Relaxed surfaces of PtBe9Cu2 (P-4m2)

Miller indices refer to the conventional cell with roughly a = 4.2 Å, c = 6.0 Å. A slab's termination, or an adsorbate's site, needn't be the most stable one. Unless it was free, the lattice is the bulk crystal's, which may come from another functional.

A (100) slab (27 Be, 6 Cu and 3 Pt atoms), relaxed in r2SCAN with the first 12 atoms held:
36
Lattice="4.2307 0 0 0 6.0161 0 0 0 25.8498" pbc="T T F"
Be 1.051 0.738 11.341
Be 3.18 0.738 11.341
Be 2.115 3.008 11.341
Cu 0 4.367 11.341
Be 0 2.244 12.403
Be 2.115 5.278 12.405
Pt 0 0 13.456
Cu 2.115 1.649 13.456
Be 1.053 3.772 13.456
Be 3.177 3.772 13.456
Be 0 2.244 14.509
Be 2.115 5.278 14.507
Be 1.08 0.766 7.255
Be 3.151 0.766 7.255
Cu 0 4.419 7.261
Be 2.115 2.929 7.427
Be 2.115 5.117 7.976
Be 0 2.324 8.08
Be 1.055 3.778 9.244
Be 3.175 3.778 9.244
Pt 0 0.027 9.268
Cu 2.115 1.621 9.303
Be 2.115 5.327 10.212
Be 0 2.24 10.269
Be 2.115 3.013 15.549
Be 1.056 0.742 15.596
Be 3.175 0.742 15.596
Cu 0 4.362 15.572
Be 0 2.288 16.633
Be 2.115 5.216 16.609
Cu 2.115 1.716 17.597
Pt 0 5.957 17.714
Be 1.049 3.791 17.798
Be 3.182 3.791 17.798
Be 2.115 5.701 18.634
Be 0 1.919 18.658

A (101) slab (27 Be, 6 Cu and 3 Pt atoms), relaxed in r2SCAN with the first 12 atoms held:
36
Lattice="4.2307 0 0 0 7.3547 0 0 0 23.3981" pbc="T T F"
Be 1.053 0.652 10.588
Be 3.177 0.652 10.588
Be 2.115 2.488 10.594
Be 1.051 4.308 10.573
Be 3.18 4.308 10.573
Be 0 6.151 10.571
Pt 0 2.488 11.879
Be 2.115 6.165 11.879
Be 2.115 1.279 12.314
Be 0 4.929 12.308
Cu 0 7.277 12.661
Cu 2.115 3.837 12.827
Be 0 1.264 7.174
Be 1.012 3.048 7.186
Be 3.218 3.048 7.186
Be 2.115 4.968 7.185
Be 1.085 6.729 7.192
Be 3.146 6.729 7.192
Pt 0 4.912 8.347
Be 2.115 1.241 8.402
Be 0 0.022 8.837
Be 2.115 3.688 8.824
Cu 0 2.361 9.246
Cu 2.115 6.249 9.412
Be 1.049 1.874 14.038
Be 3.182 1.874 14.038
Be 0 3.7 14.019
Be 2.115 0.057 14.074
Be 1.059 5.563 14.075
Be 3.171 5.563 14.075
Pt 0 0.036 15.306
Be 2.115 3.714 15.269
Be 0 2.449 15.86
Be 2.115 6.286 15.902
Cu 2.115 1.429 16.018
Cu 0 4.825 15.965

A (001) slab (18 Be, 4 Cu and 2 Pt atoms), relaxed in r2SCAN with the first 9 atoms held:
24
Lattice="4.2307 0 0 0 4.2307 0 0 0 25.3415" pbc="T T F"
Be 2.115 2.115 10.856
Be 0 1.053 11.62
Be 0 3.177 11.62
Cu 2.115 0 12.215
Be 1.051 2.115 13.126
Be 3.18 2.115 13.126
Pt 0 0 13.865
Be 2.115 1.051 14.603
Be 2.115 3.18 14.603
Be 0.977 2.115 7.225
Be 3.254 2.115 7.225
Pt 0 0 7.891
Be 2.115 1.047 8.566
Be 2.115 3.183 8.566
Cu 0 2.115 9.52
Be 1.052 0 10.085
Be 3.179 0 10.085
Cu 0 2.115 15.519
Be 1.049 0 16.099
Be 3.182 0 16.099
Be 2.115 2.115 16.909
Be 0 1.071 17.641
Be 0 3.16 17.641
Cu 2.115 0 18.058

A (211) slab (54 Be, 12 Cu and 6 Pt atoms), relaxed in r2SCAN with the first 26 atoms held:
72
Lattice="7.3547 0 0 -2.4875 8.1119 0 0 0 25.0615" pbc="T T F"
Be -0.001 2.214 10.72
Be -1.23 6.249 10.732
Cu 3.572 1.166 11.36
Cu 2.566 5.08 11.447
Be 6.13 0.728 11.628
Be 1.836 2.762 11.629
Be 5.534 2.751 11.639
Be 4.913 4.779 11.631
Be 0.613 6.8 11.627
Be 4.269 6.813 11.622
Be 1.244 0.357 11.855
Pt 0 4.413 11.855
Be 3.691 3.297 12.537
Be 2.433 7.373 12.525
Cu -1.349 6.325 13.165
Cu 0.132 2.127 13.252
Be 2.48 1.827 13.436
Be 5.534 3.847 13.432
Be 1.836 3.861 13.427
Be 1.209 5.887 13.433
Be 0.613 7.91 13.444
Be 4.269 7.921 13.434
Pt 4.921 1.46 13.66
Be 3.677 5.516 13.66
Be 1.258 0.344 14.342
Be -0.001 4.42 14.329
Be 0.041 0.029 7.285
Cu 0.986 6.938 7.909
Be 5.53 0.529 7.98
Be 1.866 0.631 7.975
Be 5.015 2.638 8.038
Cu 2.638 2.978 8.024
Be 0.367 4.428 7.967
Be 3.636 6.668 8.013
Be 4.313 4.606 8.05
Pt 0.033 2.144 8.281
Be -1.276 6.386 8.387
Be 2.387 5.16 8.792
Be 3.712 1.101 8.921
Cu 5.997 4.117 9.55
Be 5.566 1.618 9.799
Be 1.855 1.656 9.829
Be 1.229 3.681 9.815
Be 0.561 5.693 9.77
Be 4.255 5.74 9.811
Be -0.027 7.746 9.834
Cu -2.36 8.039 9.752
Be 3.724 3.323 10.096
Pt 2.433 7.362 10.062
Cu 3.534 3.373 14.922
Cu 2.559 7.252 14.967
Be 6.74 0.911 15.231
Be 6.139 2.928 15.248
Be 3.057 0.921 15.268
Be 1.842 4.955 15.268
Be 5.542 4.954 15.255
Be 4.93 7.01 15.306
Be 1.261 2.563 15.372
Pt 0.01 6.618 15.528
Be 4.912 1.439 16.163
Be 3.718 5.566 16.284
Cu 1.154 0.519 16.764
Cu 0.153 4.23 16.775
Be 1.788 6.095 17.01
Be 3.589 7.733 17.005
Be 1.165 8.042 17.004
Be 6.716 1.98 17.127
Be 3.124 2.058 17.067
Pt 4.936 3.688 17.099
Be 2.544 4.023 17.073
Be -1.611 6.015 17.084
Be 1.227 2.534 17.769

A (111) slab (36 Be, 8 Cu and 4 Pt atoms), relaxed in r2SCAN with the first 16 atoms held:
48
Lattice="5.983 0 0 2.9915 6.7188 0 0 0 24.9247" pbc="T T F"
Cu 4.487 4.866 10.85
Be 0.745 0.382 11.122
Be 2.239 3.719 11.11
Pt 5.983 2.723 11.455
Be 2.239 1.727 11.8
Be 6.728 5.064 11.787
Cu 4.487 0.58 12.06
Be 3.744 3.049 12.457
Be 5.238 6.432 12.467
Be 2.992 5.416 12.794
Be 0.753 1.065 13.131
Be 5.238 4.401 13.121
Cu 7.479 3.534 13.528
Be 5.23 2.387 13.788
Be 6.728 5.769 13.801
Pt 2.992 1.391 14.133
Be 2.194 2.416 7.289
Be 6.197 1.546 7.748
Be 2.275 0.388 7.834
Be 6.821 3.82 7.774
Cu 7.303 6.142 8.295
Be 3.813 1.709 8.355
Be 5.174 5.074 8.448
Pt 2.987 4.022 8.788
Be 3.649 6.358 8.993
Be 5.232 3.089 9.083
Cu 1.582 1.878 9.538
Be 5.262 1.06 9.751
Be 6.719 4.395 9.781
Be 2.972 0.036 10.181
Be 3.747 2.406 10.429
Be 8.226 5.745 10.451
Be 5.242 0.396 14.48
Be 3.758 3.71 14.513
Cu 4.531 5.932 14.699
Be 0.775 1.687 15.142
Be 2.293 5.122 15.106
Be 5.916 4.061 15.465
Be 2.206 3.105 15.836
Be 6.698 6.486 15.771
Cu 4.468 2.162 16.156
Be 2.259 1.146 16.616
Be 3.731 4.46 16.567
Pt 0.142 0.052 16.764
Be 6.462 2.475 17.088
Cu 7.358 4.779 17.16
Be 5.232 5.827 17.19
Be 4.181 0.395 17.674

A (103) slab (54 Be, 12 Cu and 6 Pt atoms), relaxed in r2SCAN with the first 27 atoms held:
72
Lattice="4.2307 0 0 0 14.0456 0 0 0 24.4256" pbc="T T F"
Pt 0 2.577 10.067
Be 2.115 9.6 10.067
Be 0 6.409 10.734
Be 2.115 13.433 10.762
Cu 0 10.182 11.295
Be 1.051 0.982 11.641
Be 3.18 0.982 11.641
Cu 2.115 3.283 11.557
Be 0 4.49 11.644
Be 1.053 8.015 11.663
Be 3.177 8.015 11.663
Be 2.115 11.534 11.662
Be 2.115 5.777 11.879
Pt 0 12.8 11.879
Be 0 2.586 12.546
Be 2.115 9.61 12.574
Cu 0 6.359 13.107
Cu 2.115 13.506 13.37
Be 0 0.667 13.456
Be 1.053 4.192 13.476
Be 3.177 4.192 13.476
Be 2.115 7.711 13.474
Be 1.051 11.204 13.453
Be 3.18 11.204 13.453
Be 2.115 1.954 13.691
Pt 0 8.977 13.691
Be 0 12.809 14.358
Be 2.115 7.099 7.293
Be 0 14.032 7.263
Cu 0 3.904 7.853
Be 1.021 1.676 7.974
Be 3.21 1.676 7.974
Be 2.115 5.175 7.971
Be 1.08 8.729 8.002
Be 3.151 8.729 8.002
Be 0 12.091 7.984
Cu 2.115 10.859 8.078
Pt 0 6.518 8.209
Be 2.115 13.339 8.279
Be 2.115 3.229 8.908
Be 0 10.262 8.965
Cu 0 14.02 9.52
Be 2.115 1.307 9.791
Be 1.047 4.823 9.789
Be 3.183 4.823 9.789
Cu 2.115 7.1 9.783
Be 0 8.318 9.805
Be 1.048 11.871 9.85
Be 3.183 11.871 9.85
Be 2.115 5.792 14.374
Cu 0 2.552 14.852
Cu 2.115 9.742 15.118
Be 1.055 0.346 15.316
Be 3.176 0.346 15.316
Be 2.115 3.899 15.314
Be 1.046 7.402 15.272
Be 3.185 7.402 15.272
Be 0 10.893 15.276
Be 2.115 12.134 15.472
Pt 0 5.118 15.551
Be 0 8.994 16.24
Be 2.115 1.889 16.373
Cu 0 12.732 16.672
Cu 2.115 6.012 16.801
Be 1.002 3.504 17.003
Be 3.229 3.504 17.003
Be 2.115 8.441 17.041
Be 0 6.97 17.073
Be 1.09 10.664 17.056
Be 3.14 10.664 17.056
Pt 0 1.311 17.159
Be 2.115 13.806 17.167

A (102) slab (45 Be, 10 Cu and 5 Pt atoms), relaxed in r2SCAN with the first 24 atoms held:
60
Lattice="4.2307 0 0 0 10.3821 0 0 0 25.8814" pbc="T T F"
Cu 0 7.741 10.676
Pt 0 0.038 10.794
Be 0 3.928 10.782
Be 2.115 9.136 10.802
Be 1.053 5.672 11.417
Be 3.177 5.672 11.417
Be 0 2.197 12.013
Be 2.115 3.505 12.02
Be 2.115 7.401 12.035
Cu 2.115 0.994 12.138
Be 1.051 9.124 12.622
Be 3.18 9.124 12.622
Cu 0 4.293 13.128
Be 0 0.48 13.234
Pt 0 6.972 13.246
Be 2.115 5.688 13.253
Be 1.053 2.224 13.868
Be 3.177 2.224 13.868
Be 2.115 0.057 14.472
Be 2.115 3.953 14.487
Be 0 9.131 14.465
Cu 2.115 7.928 14.59
Be 1.051 5.676 15.073
Be 3.18 5.676 15.073
Be 0 9.134 7.129
Be 2.115 3.958 7.306
Cu 2.115 7.827 7.428
Be 2.115 10.141 7.402
Be 1.078 5.711 7.683
Be 3.152 5.711 7.683
Cu 0 0.792 8.211
Be 2.115 2.087 8.194
Pt 0 3.572 8.272
Be 0 7.391 8.331
Be 1.033 9.111 9.006
Be 3.198 9.111 9.006
Be 0 5.631 9.533
Be 2.115 0.469 9.558
Be 2.115 6.921 9.622
Cu 2.115 4.42 9.736
Be 1.041 2.198 10.085
Be 3.19 2.198 10.085
Cu 0 0.879 15.54
Be 0 7.416 15.649
Pt 0 3.549 15.735
Be 2.115 2.25 15.783
Be 1.055 9.165 16.331
Be 3.176 9.165 16.331
Be 2.115 6.949 16.81
Be 0 5.68 16.87
Be 2.115 0.455 17.134
Cu 2.115 4.439 17.226
Be 1.013 2.176 17.621
Be 3.218 2.176 17.621
Cu 0 7.797 17.921
Pt 0 0.012 18.016
Be 0 4.027 18.134
Be 2.115 8.8 18.254
Be 1.075 5.987 18.605
Be 3.155 5.987 18.605

A (201) slab (54 Be, 12 Cu and 6 Pt atoms), relaxed in r2SCAN with the first 26 atoms held:
72
Lattice="4.2307 0 0 0 12.7543 0 0 0 26.1807" pbc="T T F"
Be 2.115 2.521 11.101
Be 2.115 8.902 11.088
Be 2.115 6.408 11.34
Be 1.053 0.752 11.593
Be 3.177 0.752 11.593
Cu 0 7.69 11.79
Be 0 5.335 12.088
Be 0 11.716 12.08
Pt 0 2.869 12.338
Be 1.051 9.943 12.582
Be 3.18 9.943 12.582
Cu 2.115 4.425 12.885
Be 2.115 1.824 13.084
Be 2.115 8.196 13.097
Be 2.115 12.084 13.335
Be 1.053 6.427 13.589
Be 3.177 6.427 13.589
Cu 0 0.611 13.786
Be 0 4.637 14.075
Be 0 11.011 14.084
Pt 0 8.544 14.333
Be 1.051 2.864 14.578
Be 3.18 2.864 14.578
Cu 2.115 10.1 14.88
Be 2.115 1.118 15.092
Be 2.115 7.499 15.08
Be 2.115 4.336 7.341
Be 1.006 2.25 7.622
Be 3.224 2.25 7.622
Be 2.115 7.725 7.725
Cu 0 8.943 7.94
Be 0 6.62 7.985
Be 0 0.445 8.076
Pt 0 4.276 8.323
Be 1.05 11.32 8.588
Be 3.18 11.32 8.588
Cu 2.115 5.812 9.014
Be 2.115 9.565 8.988
Be 2.115 3.193 9.095
Be 2.115 0.763 9.277
Be 1.05 7.803 9.633
Be 3.18 7.803 9.633
Cu 0 2.02 9.823
Be 0 6.031 10.078
Be 0 12.431 10.053
Pt 0 9.965 10.36
Be 1.05 4.265 10.581
Be 3.18 4.265 10.581
Cu 2.115 11.522 10.83
Be 2.115 4.992 15.376
Be 1.064 12.097 15.583
Be 3.167 12.097 15.583
Cu 0 6.266 15.758
Be 0 3.932 16.132
Be 0 10.327 16.087
Pt 0 1.487 16.28
Be 1.05 8.559 16.558
Be 3.18 8.559 16.558
Cu 2.115 3.051 17.01
Be 2.115 6.782 17.026
Be 2.115 0.301 17.176
Be 2.115 10.663 17.218
Be 1.038 5.077 17.647
Be 3.192 5.077 17.647
Cu 0 11.992 17.684
Be 0 3.198 18.116
Be 0 9.601 18.156
Pt 0 7.132 18.276
Be 1.037 1.455 18.494
Be 3.194 1.455 18.494
Cu 2.115 8.743 18.565
Be 2.115 6.582 19.08

A (210) slab (54 Be, 12 Cu and 6 Pt atoms), relaxed in r2SCAN with the first 30 atoms held:
72
Lattice="6.0161 0 0 0 9.46 0 0 0 25.108" pbc="T T F"
Be 0.738 3.778 10.43
Be 3.772 8.51 10.429
Be 5.278 0.47 10.894
Cu 4.367 2.838 10.9
Be 5.278 5.206 10.906
Pt 0 7.568 10.9
Be 0.738 1.898 11.37
Be 3.772 6.626 11.371
Be 3.008 0.946 11.846
Cu 1.649 5.676 11.846
Be 2.244 8.039 11.842
Be 2.244 3.313 11.85
Be 3.772 4.726 12.321
Be 0.738 9.454 12.322
Be 5.278 1.422 12.798
Pt 0 3.784 12.792
Be 5.278 6.146 12.786
Cu 4.367 8.514 12.792
Be 3.772 2.842 13.263
Be 0.738 7.574 13.262
Cu 1.649 1.892 13.738
Be 2.244 4.255 13.734
Be 3.008 6.622 13.738
Be 2.244 8.989 13.742
Be 3.772 0.942 14.213
Be 0.738 5.67 14.214
Pt 0 0 14.684
Be 5.278 2.362 14.678
Cu 4.367 4.73 14.684
Be 5.278 7.098 14.69
Be 5.671 3.351 7.214
Pt 0.016 5.632 7.344
Be 4.969 7.753 7.276
Cu 4.32 0.65 7.362
Be 3.86 4.79 7.508
Be 0.674 0.039 7.63
Be 2.22 1.409 8.038
Be 2.266 6.159 7.987
Cu 1.811 3.87 8.116
Be 2.898 8.574 8.208
Be 3.826 2.791 8.432
Be 0.769 7.579 8.501
Pt 0.056 1.909 8.908
Be 5.24 8.96 9.021
Be 5.26 4.258 9.05
Cu 4.283 6.591 9.053
Be 3.756 0.962 9.532
Be 0.761 5.687 9.506
Be 2.247 2.392 9.92
Be 2.245 7.12 9.941
Cu 1.621 0.015 9.985
Be 3.041 4.736 9.986
Be 0.763 3.774 15.155
Be 3.759 8.517 15.181
Be 3.055 2.791 15.523
Cu 1.642 7.514 15.479
Be 2.204 0.452 15.604
Be 2.285 5.196 15.628
Be 0.761 1.9 16.138
Be 3.768 6.642 16.176
Cu 4.415 0.979 16.598
Be 5.348 3.4 16.648
Pt 0.01 5.716 16.559
Be 5.236 8.095 16.635
Be 0.697 0.003 17.046
Be 3.871 4.762 17.092
Cu 1.729 3.681 17.302
Be 2.808 8.479 17.277
Be 2.326 1.349 17.487
Be 2.162 6.078 17.506
Be 3.702 2.792 17.794
Be 0.82 7.542 17.814

A (113) slab (63 Be, 14 Cu and 7 Pt atoms), relaxed in r2SCAN with the first 32 atoms held:
84
Lattice="5.983 0 0 2.9915 10.8045 0 0 0 25.8582" pbc="T T F"
Be 2.239 7.736 10.83
Be 3.736 2.347 10.852
Cu 4.487 8.86 11.173
Be 8.23 9.816 11.249
Be 6.736 4.429 11.269
Be 2.992 0.055 11.469
Be 5.238 1.099 11.688
Be 3.744 6.486 11.668
Cu 1.496 2.054 11.765
Be 5.23 3.179 12.107
Be 6.728 8.568 12.085
Pt 2.992 4.215 12.301
Be 5.23 5.251 12.496
Be 3.736 10.666 12.518
Cu 7.479 6.376 12.838
Be 3.744 1.944 12.935
Be 5.238 7.331 12.915
Be 2.992 8.375 13.134
Be 6.736 4.001 13.334
Be 5.238 9.419 13.354
Cu 7.479 10.374 13.43
Be 2.239 0.694 13.773
Be 3.736 6.083 13.751
Pt 5.983 1.73 13.967
Be 2.239 2.766 14.161
Be 6.728 8.181 14.183
Cu 4.487 3.891 14.504
Be 2.247 4.846 14.58
Be 3.744 10.264 14.601
Be 5.983 5.89 14.8
Be 3.744 1.516 15
Be 2.247 6.934 15.02
Be 8.196 10.664 7.239
Pt 3.131 0.788 7.477
Be 5.256 1.905 7.605
Be 3.511 7.342 7.658
Be 6.826 9.322 7.902
Cu 1.367 2.888 8.01
Be 5.199 3.974 8.028
Be 0.837 0.655 8.236
Be 5.218 6.065 8.347
Be 3.086 5.078 8.377
Be 3.653 2.768 8.641
Cu 7.493 7.016 8.558
Be 5.24 8.121 8.765
Pt 3.012 9.217 8.871
Be 6.791 4.872 9.072
Be 5.249 10.185 9.113
Cu 4.542 0.539 9.608
Be 2.269 1.474 9.604
Be 3.763 6.93 9.65
Be 5.926 2.56 9.841
Be 2.275 3.606 10.023
Be 6.747 8.939 9.98
Cu 4.524 4.534 10.159
Be 0.757 0.233 10.391
Be 2.235 5.678 10.448
Pt 5.977 6.698 10.66
Cu 4.506 7.889 15.082
Be 6.745 3.619 15.449
Be 8.227 8.998 15.459
Pt 5.986 10.043 15.629
Be 5.246 0.266 15.832
Be 3.751 5.716 15.84
Cu 1.575 1.443 16.091
Be 5.307 2.33 16.22
Be 6.696 7.749 16.258
Be 2.925 3.43 16.438
Be 3.801 9.825 16.645
Be 5.199 4.443 16.687
Cu 7.355 5.458 16.751
Be 3.821 1.028 17.181
Be 5.224 6.483 17.246
Pt 3.089 7.503 17.317
Be 6.717 3.262 17.578
Be 5.279 8.578 17.615
Cu 7.528 9.682 17.71
Be 6.147 0.99 17.914
Be 3.388 5.182 17.85
Be 5.253 10.678 17.971
Be 2.257 2.019 18.198
Cu 4.441 2.939 18.165
Be 7.126 7.388 18.263
Be 3.524 9.363 18.623

A (100) slab (54 Be, 12 Cu and 6 Pt atoms), relaxed in r2SCAN:
72
Lattice="4.2307 0 0 0 12.0322 0 0 0 26.912" pbc="T T F"
Be 1.116 0.916 7.236
Be 3.115 0.916 7.236
Cu 0 4.295 7.326
Be 2.115 3.045 7.482
Be 2.115 5.323 8.104
Be 2.115 11.36 8.102
Be 0 2.301 8.193
Be 0 7.964 8.264
Pt 0 11.967 9.089
Be 1.054 9.746 9.197
Be 3.177 9.746 9.197
Be 1.056 3.795 9.303
Be 3.174 3.795 9.303
Pt 0 6.026 9.253
Cu 2.115 7.672 9.279
Cu 2.115 1.643 9.376
Be 2.115 5.347 10.245
Be 2.115 11.274 10.235
Be 0 2.231 10.303
Be 0 8.263 10.301
Be 1.053 0.717 11.333
Be 3.177 0.717 11.333
Cu 0 10.398 11.293
Be 2.115 2.993 11.383
Cu 0 4.36 11.369
Be 1.05 6.765 11.364
Be 3.181 6.765 11.364
Be 2.115 9.032 11.351
Be 0 2.218 12.413
Be 2.115 5.265 12.402
Be 0 8.261 12.406
Be 2.115 11.26 12.384
Cu 2.115 7.659 13.435
Pt 0 12.016 13.436
Cu 2.115 1.643 13.477
Be 1.054 3.759 13.453
Be 3.176 3.759 13.453
Pt 0 6 13.476
Be 1.054 9.775 13.459
Be 3.176 9.775 13.459
Be 0 2.245 14.506
Be 2.115 5.244 14.528
Be 0 8.234 14.499
Be 2.115 11.281 14.51
Be 1.05 0.749 15.548
Be 3.181 0.749 15.548
Be 2.115 9.009 15.529
Cu 0 10.376 15.543
Be 2.115 3.016 15.561
Cu 0 4.382 15.619
Be 1.053 6.733 15.579
Be 3.177 6.733 15.579
Be 0 2.247 16.611
Be 0 8.247 16.609
Be 2.115 5.258 16.677
Be 2.115 11.363 16.667
Cu 2.115 7.659 17.536
Cu 2.115 1.656 17.633
Be 1.056 9.811 17.609
Be 3.174 9.811 17.609
Pt 0 0.01 17.659
Be 1.054 3.73 17.715
Be 3.177 3.73 17.715
Pt 0 5.951 17.823
Be 0 1.948 18.648
Be 0 8.317 18.719
Be 2.115 5.344 18.81
Be 2.115 11.34 18.808
Be 2.115 9.061 19.43
Cu 0 10.312 19.586
Be 1.116 6.932 19.676
Be 3.115 6.932 19.676
